Relaxed crystal structures

Sr3LaNi2O8 (Amm2), relaxed in r2SCAN:
{"group": "Amm2", "cell": {"a": 5.391, "b": 5.395, "c": 12.267}, "sites": [["Sr", "2a", 0, 0, 0], ["Sr", "2a", 0, 0, 0.2806], ["Sr", "2b", 0.5, 0, 0.4962], ["La", "2b", 0.5, 0, 0.7774], ["Ni", "2a", 0, 0, 0.6364], ["Ni", "2b", 0.5, 0, 0.1357], ["O", "2a", 0, 0, 0.4823], ["O", "2a", 0, 0, 0.7965], ["O", "2b", 0.5, 0, 0.2939], ["O", "2b", 0.5, 0, 0.9764], ["O", "8f", 0.2548, 0.2454, 0.6417]]}

SrNi3O6 (C2/m), relaxed in r2SCAN:
{"group": "C2/m", "cell": {"a": 4.935, "b": 8.498, "c": 6.1, "beta": 107.95}, "sites": [["Sr", "2c", 0, 0, 0.5], ["Ni", "2b", 0, 0.5, 0], ["Ni", "4g", 0, 0.1676, 0], ["O", "4i", 0.2109, 0, 0.1711], ["O", "8j", 0.2433, 0.3237, 0.172]]}

Sr2NiSbO6 (R-3), relaxed in r2SCAN:
{"group": "R-3", "cell": {"a": 5.562, "c": 13.478}, "sites": [["Sr", "6c", 0, 0, 0.2494], ["Ni", "3a", 0, 0, 0], ["Sb", "3b", 0, 0, 0.5], ["O", "18f", 0.0012, 0.5392, 0.7498]]}

Sr4Ni3O9 (C2), relaxed in r2SCAN:
{"group": "I2", "cell": {"a": 5.499, "b": 9.465, "c": 7.768, "beta": 90.04}, "sites": [["Ni", "2a", 0, 0, 0], ["Ni", "4c", 0.0044, -0.0034, 0.3389], ["Sr", "2a", 0, 0.3517, 0], ["Sr", "2b", 0, 0.3051, 0.5], ["Sr", "4c", 0.9965, 0.6636, 0.2519], ["O", "4c", 0.987, 0.1518, 0.1989], ["O", "4c", 0.7893, 0.9119, 0.1941], ["O", "4c", 0.2472, 0.9306, 0.2023], ["O", "2b", 0, 0.8391, 0.5], ["O", "4c", 0.2319, 0.0742, 0.5022]]}

Sr2NiTeO6 (P-1), relaxed in r2SCAN:
{"group": "P-1", "cell": {"a": 5.565, "b": 5.569, "c": 5.583, "alpha": 60.34, "beta": 60.26, "gamma": 89.86}, "sites": [["Sr", "2i", 0.2478, 0.7484, 0.501], ["Ni", "1a", 0, 0, 0], ["Te", "1e", 0.5, 0.5, 0], ["O", "2i", 0.2231, 0.2961, 0.9978], ["O", "2i", 0.2422, 0.2779, 0.4821], ["O", "2i", 0.3105, 0.7935, 0.9677]]}

Ba2Sr2Ni3O9 (C2), relaxed in r2SCAN:
{"group": "I2", "cell": {"a": 5.632, "b": 9.735, "c": 7.791, "beta": 90.07}, "sites": [["Ni", "2a", 0, 0, 0], ["Ni", "4c", 0.0013, 0.9994, 0.3379], ["Sr", "2a", 0, 0.3542, 0], ["Sr", "2b", 0, 0.3063, 0.5], ["Ba", "4c", 0.9998, 0.6634, 0.2577], ["O", "4c", 0.9907, 0.1516, 0.1955], ["O", "4c", 0.7818, 0.9184, 0.1958], ["O", "4c", 0.2349, 0.9282, 0.1994], ["O", "2b", 0, 0.8519, 0.5], ["O", "4c", 0.2235, 0.0741, 0.5009]]}

Sr2Ni3Te2O12 (R3), relaxed in r2SCAN:
{"group": "R3", "cell": {"a": 5.119, "c": 33.563}, "sites": [["Sr", "3a", 0, 0, 0.08], ["Sr", "3a", 0, 0, 0.9224], ["Ni", "3a", 0, 0, 0.1715], ["Ni", "3a", 0, 0, 0.8309], ["Ni", "3a", 0, 0, 0.6679], ["Te", "3a", 0, 0, 0.3346], ["Te", "3a", 0, 0, 0.5013], ["O", "9b", 0.3854, 0.0065, 0.0329], ["O", "9b", 0.621, 0.0062, 0.9696], ["O", "9b", 0.0239, 0.6794, 0.1362], ["O", "9b", 0.6432, 0.6542, 0.1995]]}

SrNi2PtO6 (C2), relaxed in r2SCAN:
{"group": "C2", "cell": {"a": 5.128, "b": 8.835, "c": 6.075, "beta": 108.23}, "sites": [["Sr", "2b", 0, 0, 0.5], ["Ni", "2a", 0, 0.5021, 0], ["Ni", "2a", 0, 0.17, 0], ["Pt", "2a", 0, 0.8349, 0], ["O", "4c", 0.2176, 0.0112, 0.1757], ["O", "4c", 0.2252, 0.3266, 0.1754], ["O", "4c", 0.2512, 0.6695, 0.174]]}
